Trigonal BaLuCu2Ge2 from first principles

BaLuCu2Ge2 was built from BaYCu2Ge2 (P-3m1; itself a constructed crystal) by replacing Y by Lu.

Method
The geometry is from r2SCAN (our DFT code, 500 eV cutoff) under symmetry constraints. Values from PBEsol (our DFT code) follow a separate relaxation.

Computing times, on virtual CPUs of a shared AMD EPYC server
Method | k-points | One run
r2SCAN (our DFT code) | 10×10×5 | 61 s on 1 CPU
PBEsol (our DFT code) | 10×10×5 | 47 s on 1 CPU
OFR2 (VASP) | 10×10×5 | not given
MS2 (GPAW) | 10×10×5 | not given
HSE06 (our DFT code) | 8×8×4 | 64 s on 4 CPUs
HSE12+SOC (our DFT code) | 8×8×4 | 2.4 min on 16 CPUs
One run is the wall time to compute the 6-atom cell from scratch, at fixed geometry with those k-points, plus any analysis of its bands, orbitals and charges, which differs between methods.

The plasma energy is the unscreened one, from the bands' slopes on the Fermi surface, which was sampled on a fine grid of its own, and not on the k-mesh. It is not the plasmon's energy, which is shifted by transitions between bands. Among metals that have been measured, Drude fits to optical data mostly come within 10% of such values for simple and noble metals. They are up to about 40% lower for transition metals and their compounds, and lower still for strongly correlated ones. The mean over directions is a root mean square. The resistivity is only the part that phonons cause in a perfect, ordered crystal, by the Boltzmann equation with harmonic phonons and no thermal expansion. In tests, half of 74 compounds measured 1.1 to 2 times r2SCAN's value, or 1.2 to 2.1 times PBEsol's, in part from their defects. A quarter measured more, carbides often several times as much, and a few about a third less than was computed. The mean over directions is the inverse of the mean conductivity, and is near a polycrystal's value.

Structure
The crystal is trigonal (P-3m1). Its primitive cell in JSON:
{"lattice_angstrom": [[4.3218, 0.0, 0.0], [-2.1609, 3.7428, 0.0], [0.0, 0.0, 7.9794]], "species": ["Cu", "Cu", "Ge", "Ge", "Lu", "Ba"], "fractional": [[0.3333, 0.6667, 0.327], [0.6667, 0.3333, 0.673], [0.3333, 0.6667, 0.6987], [0.6667, 0.3333, 0.3013], [0.0, 0.0, 0.5], [0.0, 0.0, 0.0]]}

Properties
Formation energy (eV/atom): r2SCAN gives −0.601, PBEsol gives −0.567
Volume per atom (Å³): r2SCAN gives 21.51, PBEsol gives 20.87
Resistivity from phonons at 300 K (mean over directions), in μΩ cm: r2SCAN gives 51.8, PBEsol gives 44.1
Drude plasma energy (mean over directions), in eV: r2SCAN gives 3.20, PBEsol gives 3.24

It has no band gap in r2SCAN. It has none in HSE06 or HSE12+SOC either.

Stability
At 0 K, r2SCAN finds no imaginary vibration in a supercell of 192 atoms.